Relaxed structures: P-4m2 Ga2AsP(100) [zincblende (110)] on Pm-3m BaSnO3(100)

3 cells of Ga2AsP(100) on 4 of BaSnO3(100), with [001] along [011]; the film is strained by +4.9% and −0.6% in the plane and −1.4% along its normal. The learned potential PET-MAD placed the film on the substrate, for up to three pairs of terminations. DFT then relaxed up to 6 Å on each side of the interface, with the rest of the substrate held and the rest of the film rigid, and the same atoms of each slab alone.

The strained slab of P-4m2 Ga2AsP(100) [zincblende (110)] alone (18 As, 36 Ga and 18 P atoms), relaxed in r2SCAN+rVV10:
72
Lattice="4.1233 4.1233 0 -8.2465 8.2465 0 0 0 35.84" pbc="T T F"
P 0.069 4.588 7.141
P -2.68 7.337 7.141
P -5.429 10.086 7.141
Ga 0.628 2.398 7.687
Ga -2.121 5.147 7.688
Ga -4.87 7.896 7.688
Ga 0.97 5.493 9.141
Ga -1.778 8.241 9.142
Ga -4.527 10.99 9.142
As -0.724 1.049 9.164
As -3.473 3.798 9.164
As -6.221 6.547 9.164
Ga 0.364 2.141 11.113
P -0.012 4.512 11.11
Ga -2.384 4.889 11.113
P -2.762 7.261 11.11
Ga -5.133 7.638 11.113
P -5.51 10.01 11.11
As -0.709 1.069 13.038
As -3.458 3.818 13.038
Ga 0.979 5.502 13.037
As -6.207 6.567 13.038
Ga -1.77 8.251 13.037
Ga -4.518 11 13.037
Ga 0.35 2.146 14.968
P -0.029 4.512 14.967
Ga -2.399 4.895 14.968
P -2.777 7.261 14.967
Ga -5.148 7.644 14.968
P -5.526 10.009 14.967
As -0.709 1.069 16.898
As -3.458 3.818 16.898
Ga 0.979 5.502 16.896
As -6.207 6.567 16.898
Ga -1.77 8.251 16.896
Ga -4.518 11 16.896
Ga 0.35 2.146 18.828
P -0.029 4.512 18.826
Ga -2.399 4.895 18.828
P -2.777 7.261 18.826
Ga -5.148 7.644 18.828
P -5.526 10.009 18.826
As -0.709 1.069 20.757
As -3.458 3.818 20.757
Ga 0.979 5.502 20.756
As -6.207 6.567 20.757
Ga -1.77 8.251 20.756
Ga -4.518 11 20.756
Ga 0.35 2.146 22.687
P -0.029 4.512 22.685
Ga -2.399 4.895 22.687
P -2.777 7.261 22.685
Ga -5.148 7.644 22.687
P -5.526 10.009 22.685
As -0.687 1.097 24.64
As -3.436 3.845 24.64
Ga 0.99 5.523 24.59
As -6.185 6.594 24.64
Ga -1.759 8.272 24.59
Ga -4.508 11.021 24.59
P -0.024 4.503 26.52
P -2.773 7.252 26.52
P -5.521 10 26.52
Ga 0.359 2.137 26.648
Ga -2.389 4.886 26.648
Ga -5.138 7.635 26.648
Ga 1.279 5.801 27.977
Ga -1.469 8.549 27.977
Ga -4.218 11.298 27.977
As -0.609 1.163 28.707
As -3.358 3.911 28.707
As -6.107 6.66 28.707

The interface (18 As, 20 Ba, 36 Ga, 60 O, 18 P and 20 Sn atoms), relaxed in r2SCAN+rVV10:
172
Lattice="4.1233 4.1233 0 -8.2465 8.2465 0 0 0 56" pbc="T T F"
O 2.059 2.06 6.863
O -2.065 6.183 6.863
O 2.059 6.183 6.863
O -2.065 10.307 6.863
Ba -4.122 4.122 6.987
Ba 0.001 4.122 6.987
Ba -8.245 8.245 6.987
Ba -4.122 8.245 6.987
O 0 2.06 8.924
Sn 2.06 2.059 8.902
O -2.061 4.122 8.924
O 2.062 4.122 8.924
O -4.123 6.183 8.924
Sn -2.063 6.183 8.902
O 0 6.183 8.924
Sn 2.061 6.183 8.902
O -6.184 8.245 8.924
O -2.061 8.245 8.924
O -4.123 10.306 8.924
Sn -2.063 10.306 8.902
O -2.063 2.062 10.973
O 2.061 2.062 10.973
Ba -0.003 4.12 11.002
Ba 4.121 4.12 11.002
O -6.186 6.185 10.973
O -2.063 6.185 10.973
Ba -4.126 8.244 11.002
Ba -0.002 8.244 11.002
Sn -2.062 2.062 13.036
O 0 2.062 13.036
Sn 2.062 2.062 13.036
O -2.062 4.123 13.036
O 2.062 4.123 13.036
Sn -6.185 6.185 13.036
O -4.123 6.185 13.036
Sn -2.062 6.185 13.036
O 0 6.185 13.036
O -6.185 8.246 13.036
O -2.062 8.246 13.036
O -4.123 10.308 13.036
Ba 0 0 15.098
O -2.062 2.062 15.098
O 2.062 2.062 15.098
Ba -4.123 4.123 15.098
Ba 0 4.123 15.098
O -6.185 6.185 15.098
O -2.062 6.185 15.098
Ba -4.123 8.246 15.098
Sn -2.062 2.062 17.16
O 0 2.062 17.16
Sn 2.062 2.062 17.16
O -2.062 4.123 17.16
O 2.062 4.123 17.16
Sn -6.185 6.185 17.16
O -4.123 6.185 17.16
Sn -2.062 6.185 17.16
O 0 6.185 17.16
O -6.185 8.246 17.16
O -2.062 8.246 17.16
O -4.123 10.308 17.16
Ba 0 0 19.221
O -2.062 2.062 19.221
O 2.062 2.062 19.221
Ba -4.123 4.123 19.221
Ba 0 4.123 19.221
O -6.185 6.185 19.221
O -2.062 6.185 19.221
Ba -4.123 8.246 19.221
O 0.002 2.062 21.201
O -2.071 4.146 21.162
O -6.178 8.226 21.182
Sn -2.059 2.079 21.253
O 2.062 4.124 21.328
Sn -6.178 6.194 21.317
O -4.122 6.175 21.278
Sn -2.075 6.171 21.294
O -0.026 6.206 21.314
Sn -6.186 10.287 21.273
O -4.106 10.273 21.299
O -2.065 8.236 21.412
O -2.031 2.358 23.244
Ba -0.01 4.106 23.238
Ba -4.149 4.156 23.34
Ba -8.197 8.211 23.277
Ba -4.142 8.238 23.346
O -6.222 10.079 23.299
O -2.218 5.948 23.501
O -6.055 6.375 23.473
O 2.06 4.14 24.851
O 0.106 6.149 25.042
O 0.005 1.971 25.097
O -2.1 8.244 25.062
O -4.231 10.279 25.058
Sn 2.115 6.06 25.213
Sn 2.005 2.182 25.347
Sn -1.823 6.317 25.493
Sn -2.275 10.221 25.581
O -4.377 6.053 26.133
O -6.433 8.198 26.091
O -1.92 3.674 26.17
As 1.402 2.975 27.823
Ga -0.96 3.656 27.779
As -3.79 8.923 27.829
Ga -3.894 6.495 27.907
Ga -6.238 8.828 27.905
As -1.516 5.982 28.06
P -1.97 2.484 29.618
Ga 2.581 4.23 29.592
Ga -0.148 7.173 29.69
P -7.436 7.946 29.746
P -4.769 5.352 29.787
Ga -2.983 9.74 29.885
As 1.487 3.237 31.588
Ga -0.961 3.505 31.58
As -1.247 5.967 31.584
Ga -6.489 9.051 31.635
Ga -3.673 6.287 31.664
As -4.077 8.68 31.731
P -1.961 2.53 33.556
Ga 2.541 4.288 33.558
P -4.71 5.279 33.556
Ga -0.208 7.037 33.558
P -7.459 8.028 33.556
Ga -2.957 9.786 33.558
As 1.481 3.211 35.487
Ga -0.954 3.521 35.486
As -1.268 5.96 35.487
Ga -3.702 6.27 35.486
As -4.017 8.709 35.487
Ga -6.451 9.019 35.486
P -1.961 2.53 37.416
Ga 2.541 4.288 37.417
P -4.71 5.279 37.416
Ga -0.208 7.037 37.417
P -7.459 8.028 37.416
Ga -2.957 9.786 37.417
As 1.481 3.211 39.347
Ga -0.954 3.521 39.345
As -1.268 5.96 39.347
Ga -3.702 6.27 39.345
As -4.017 8.709 39.347
Ga -6.451 9.019 39.345
P -1.961 2.53 41.275
Ga 2.541 4.288 41.277
P -4.71 5.279 41.275
Ga -0.208 7.037 41.277
P -7.459 8.028 41.275
Ga -2.957 9.786 41.277
As 1.481 3.211 43.206
Ga -0.954 3.521 43.205
As -1.268 5.96 43.206
Ga -3.702 6.27 43.205
As -4.017 8.709 43.206
Ga -6.451 9.019 43.205
P -1.941 2.532 45.132
Ga 2.556 4.28 45.127
P -4.689 5.281 45.132
Ga -0.193 7.029 45.127
P -7.438 8.03 45.132
Ga -2.941 9.778 45.127
As 1.475 3.194 47.075
Ga -0.952 3.517 47.104
As -1.273 5.943 47.075
Ga -3.701 6.266 47.104
As -4.022 8.692 47.075
Ga -6.45 9.014 47.104
Ga 2.822 4.534 48.564
Ga 0.073 7.283 48.564
Ga -2.676 10.031 48.564
P -1.855 2.607 49.105
P -4.604 5.356 49.105
P -7.353 8.105 49.105

The strained slab of P-4m2 Ga2AsP(100) [zincblende (110)] alone (18 As, 36 Ga and 18 P atoms), relaxed in r2SCAN+rVV10:
72
Lattice="4.1233 4.1233 0 -8.2465 8.2465 0 0 0 35.84" pbc="T T F"
As 1.543 3.287 7.135
As -1.206 6.035 7.135
As -3.954 8.784 7.135
Ga -0.692 3.801 7.864
Ga -3.44 6.55 7.864
Ga -6.189 9.299 7.864
Ga 2.511 4.26 9.195
Ga -0.238 7.009 9.195
Ga -2.987 9.758 9.195
P -1.995 2.503 9.322
P -4.744 5.252 9.322
P -7.492 8.001 9.322
As 1.465 3.22 11.204
As -1.284 5.968 11.204
As -4.033 8.717 11.204
Ga -0.981 3.523 11.254
Ga -3.73 6.272 11.254
Ga -6.478 9.021 11.254
P -2 2.512 13.157
Ga 2.502 4.27 13.159
P -4.748 5.261 13.157
Ga -0.247 7.019 13.159
P -7.497 8.01 13.157
Ga -2.996 9.768 13.159
As 1.443 3.193 15.088
Ga -0.992 3.503 15.086
As -1.306 5.942 15.088
Ga -3.741 6.252 15.086
As -4.055 8.691 15.088
Ga -6.489 9.001 15.086
P -2 2.512 17.016
Ga 2.502 4.27 17.018
P -4.748 5.261 17.016
Ga -0.247 7.019 17.018
P -7.497 8.01 17.016
Ga -2.996 9.768 17.018
As 1.443 3.193 18.948
Ga -0.992 3.503 18.946
As -1.306 5.942 18.948
Ga -3.741 6.252 18.946
As -4.055 8.691 18.948
Ga -6.489 9.001 18.946
P -2 2.512 20.876
Ga 2.502 4.27 20.877
P -4.748 5.261 20.876
Ga -0.247 7.019 20.877
P -7.497 8.01 20.876
Ga -2.996 9.768 20.877
As 1.443 3.193 22.807
Ga -0.992 3.503 22.805
As -1.306 5.942 22.807
Ga -3.741 6.252 22.805
As -4.055 8.691 22.807
Ga -6.489 9.001 22.805
P -1.979 2.514 24.733
Ga 2.518 4.262 24.728
P -4.728 5.263 24.733
Ga -0.231 7.011 24.728
P -7.477 8.012 24.733
Ga -2.98 9.76 24.728
As 1.437 3.176 26.675
Ga -0.99 3.499 26.704
As -1.312 5.925 26.675
Ga -3.739 6.248 26.704
As -4.061 8.674 26.675
Ga -6.488 8.996 26.704
Ga 2.783 4.516 28.165
Ga 0.034 7.265 28.165
Ga -2.715 10.014 28.165
P -1.893 2.589 28.705
P -4.642 5.338 28.705
P -7.391 8.087 28.705

The interface (18 As, 20 Ba, 36 Ga, 60 O, 18 P and 20 Sn atoms), relaxed in r2SCAN+rVV10:
172
Lattice="4.1233 4.1233 0 -8.2465 8.2465 0 0 0 56" pbc="T T F"
O -0.001 2.059 6.554
Sn 2.06 2.06 6.572
O -2.059 4.122 6.553
O 2.064 4.122 6.553
O -4.124 6.182 6.554
Sn -2.063 6.184 6.572
O -0.001 6.182 6.554
Sn 2.06 6.184 6.572
O -6.182 8.245 6.553
O -2.059 8.245 6.553
O -4.124 10.306 6.554
Sn -2.063 10.307 6.572
Ba -0.002 4.12 8.545
Ba -4.125 8.243 8.545
Ba -0.002 8.243 8.545
Ba -4.125 12.366 8.545
O 2.062 2.061 8.598
O -2.062 6.184 8.598
O 2.062 6.184 8.598
O -2.062 10.307 8.598
O 0.001 2.061 10.654
O -2.059 4.122 10.655
O 2.064 4.122 10.655
O -4.122 6.184 10.654
Sn -2.061 6.183 10.66
O 0.001 6.184 10.654
Sn 2.062 6.183 10.66
O -6.183 8.245 10.655
O -2.059 8.245 10.655
Sn -6.184 10.306 10.66
O -4.123 10.308 10.654
Sn -2.061 10.306 10.66
Ba 0 0 12.715
O -2.062 2.062 12.715
O 2.062 2.062 12.715
Ba -4.123 4.123 12.715
Ba 0 4.123 12.715
O -6.185 6.185 12.715
O -2.062 6.185 12.715
Ba -4.123 8.246 12.715
Sn -2.062 2.062 14.776
O 0 2.062 14.776
Sn 2.062 2.062 14.776
O -2.062 4.123 14.776
O 2.062 4.123 14.776
Sn -6.185 6.185 14.776
O -4.123 6.185 14.776
Sn -2.062 6.185 14.776
O 0 6.185 14.776
O -6.185 8.246 14.776
O -2.062 8.246 14.776
O -4.123 10.308 14.776
Ba 0 0 16.838
O -2.062 2.062 16.838
O 2.062 2.062 16.838
Ba -4.123 4.123 16.838
Ba 0 4.123 16.838
O -6.185 6.185 16.838
O -2.062 6.185 16.838
Ba -4.123 8.246 16.838
Sn -2.062 2.062 18.9
O 0 2.062 18.9
Sn 2.062 2.062 18.9
O -2.062 4.123 18.9
O 2.062 4.123 18.9
Sn -6.185 6.185 18.9
O -4.123 6.185 18.9
Sn -2.062 6.185 18.9
O 0 6.185 18.9
O -6.185 8.246 18.9
O -2.062 8.246 18.9
O -4.123 10.308 18.9
O -2.053 2.095 20.944
O -6.16 6.206 20.93
Ba -4.101 12.345 20.947
O 1.968 2.101 20.978
Ba -4.148 4.148 20.952
Ba -0.001 4.123 20.951
O -2.011 6.086 20.993
Ba -4.127 8.237 20.967
O -2.045 8.238 22.875
O -4.132 10.313 22.868
O -4.126 6.163 22.982
Sn 2.054 6.177 22.958
O -6.206 8.242 22.971
Sn -6.185 10.304 23.048
Sn -2.077 10.296 23.004
O 2.047 4.168 23.068
Sn -2.061 6.186 23.073
O 0.05 6.164 23.136
O -0.061 2.061 23.181
O -2.069 4.06 23.226
Ba -4.137 8.247 25.023
Ba -0.096 8.311 25.032
O -2.133 10.233 25.012
O -6.068 10.326 25.024
Ba -4.108 12.289 25.011
O -2.073 6.332 25.05
Ba 0.027 4.093 25.213
O 1.933 5.792 25.87
Ga -1.879 1.94 27.68
P 0.473 1.485 27.929
P -2.303 4.281 27.92
P -5.026 6.992 28.02
Ga -7.215 7.577 28.519
Ga -4.446 4.815 28.559
As 1.111 4.899 29.691
Ga 1.321 2.473 29.879
Ga -1.31 5.106 29.884
As -1.678 7.549 29.94
As -4.48 10.351 29.921
Ga -4.082 7.949 29.966
Ga 2.119 5.904 31.743
P 0.38 1.453 31.832
P -2.335 4.165 31.834
Ga -3.351 11.462 31.842
P -5.107 6.927 31.861
Ga -0.569 8.687 31.852
Ga 1.397 2.428 33.752
As 1.082 4.867 33.753
Ga -1.352 5.177 33.752
As -1.667 7.616 33.753
Ga -4.101 7.926 33.752
As -4.415 10.365 33.753
P 0.389 1.438 35.681
P -2.36 4.186 35.681
Ga 2.142 5.944 35.683
P -5.109 6.935 35.681
Ga -0.607 8.693 35.683
Ga -3.356 11.442 35.683
Ga 1.397 2.428 37.611
As 1.082 4.867 37.613
Ga -1.352 5.177 37.611
As -1.667 7.616 37.613
Ga -4.101 7.926 37.611
As -4.415 10.365 37.613
P 0.389 1.438 39.541
P -2.36 4.186 39.541
Ga 2.142 5.944 39.542
P -5.109 6.935 39.541
Ga -0.607 8.693 39.542
Ga -3.356 11.442 39.542
Ga 1.397 2.428 41.47
As 1.082 4.867 41.472
Ga -1.352 5.177 41.47
As -1.667 7.616 41.472
Ga -4.101 7.926 41.47
As -4.415 10.365 41.472
P 0.389 1.438 43.4
P -2.36 4.186 43.4
Ga 2.142 5.944 43.402
P -5.109 6.935 43.4
Ga -0.607 8.693 43.402
Ga -3.356 11.442 43.402
Ga 1.407 2.449 45.305
Ga -1.342 5.198 45.305
Ga -4.09 7.947 45.305
As 1.104 4.895 45.355
As -1.645 7.644 45.355
As -4.394 10.393 45.355
P 0.393 1.429 47.234
P -2.355 4.178 47.234
P -5.104 6.926 47.234
Ga 2.151 5.935 47.363
Ga -0.598 8.684 47.363
Ga -3.347 11.433 47.363
Ga 1.697 2.727 48.692
Ga -1.052 5.476 48.692
Ga -3.801 8.224 48.692
As 1.183 4.961 49.422
As -1.566 7.71 49.422
As -4.315 10.458 49.422
